Relaxed crystal structures

Mn4NF5 (C2), relaxed in r2SCAN+U:
{"group": "C2", "cell": {"a": 10.214, "b": 5.316, "c": 5.728, "beta": 122.74}, "sites": [["Mn", "4c", 0.1243, 0.975, 0.3117], ["Mn", "4c", 0.4032, 0.0342, 0.1566], ["N", "2a", 0, 0.7373, 0], ["F", "4c", 0.808, 0.2018, -0.0704], ["F", "2b", 0, 0.8231, 0.5], ["F", "4c", 0.1371, 0.3325, 0.4978]]}

MnPd2F6 (R3), relaxed in r2SCAN+U:
{"group": "R3", "cell": {"a": 5.51, "c": 15.248}, "sites": [["Pd", "3a", 0, 0, 0], ["Pd", "3a", 0, 0, 0.5047], ["Mn", "3a", 0, 0, 0.3091], ["F", "9b", 0.0676, 0.3608, 0.0736], ["F", "9b", 0.672, 0.9915, 0.5865]]}

MnPd2F6 (Aea2), relaxed in r2SCAN+U:
{"group": "Aea2", "cell": {"a": 5.213, "b": 16.444, "c": 5.549}, "sites": [["Mn", "4a", 0, 0, 0], ["Pd", "8b", -0.0017, 0.1695, 0.3013], ["F", "8b", 0.6589, 0.2184, 0.1339], ["F", "8b", 0.1793, 0.1143, 0.9877], ["F", "8b", 0.794, 0.0511, 0.2999]]}

MnPd2F7 (P21), relaxed in r2SCAN+U:
{"group": "P2_1", "cell": {"a": 4.992, "b": 4.844, "c": 11.098, "beta": 101.99}, "sites": [["Mn", "2a", 0.0695, 0, 0.1222], ["Pd", "2a", 0.6392, 0.492, 0.2603], ["Pd", "2a", 0.217, -0.0096, 0.4261], ["F", "2a", 0.837, 0.2736, 0.9983], ["F", "2a", 0.3689, 0.2291, 0.131], ["F", "2a", 0.7828, 0.7683, 0.1337], ["F", "2a", 0.314, 0.768, 0.2742], ["F", "2a", 0.982, 0.2068, 0.2622], ["F", "2a", 0.546, 0.2675, 0.4179], ["F", "2a", 0.8842, 0.7101, 0.4186]]}

MnPd2F6 (Aea2), relaxed in r2SCAN+U:
{"group": "Aea2", "cell": {"a": 5.331, "b": 16.12, "c": 5.213}, "sites": [["Mn", "4a", 0, 0, 0], ["Pd", "8b", -0.003, 0.165, 0.4807], ["F", "8b", 0.8174, 0.0559, 0.3172], ["F", "8b", 0.1645, 0.1052, 0.8191], ["F", "8b", 0.8429, 0.2221, 0.1359]]}

MnPd2F6 (R3), relaxed in HSE06:
{"group": "R3", "cell": {"a": 5.553, "c": 15.261}, "sites": [["Pd", "3a", 0, 0, 0], ["Pd", "3a", 0, 0, 0.5049], ["Mn", "3a", 0, 0, 0.3083], ["F", "9b", 0.0742, 0.3621, 0.0728], ["F", "9b", 0.6725, 0.9918, 0.5867]]}

MnPd2F6 (P42/mnm), relaxed in r2SCAN+U:
{"group": "P4_2/mnm", "cell": {"a": 4.978, "c": 9.976}, "sites": [["Mn", "2a", 0, 0, 0], ["Pd", "4e", 0, 0, 0.3338], ["F", "4f", 0.296, 0.296, 0], ["F", "8j", 0.3066, 0.3066, 0.3379]]}

MnPd2F6 (P21/c), relaxed in r2SCAN+U:
{"group": "P2_1/c", "cell": {"a": 9.987, "b": 4.98, "c": 5.975, "beta": 123.67}, "sites": [["Mn", "2a", 0, 0, 0], ["Pd", "4e", 0.3303, 0.0016, -0.004], ["F", "4e", 0.0949, 0.2973, 0.2998], ["F", "4e", 0.4351, 0.3061, 0.3008], ["F", "4e", 0.7741, 0.3088, 0.3067]]}
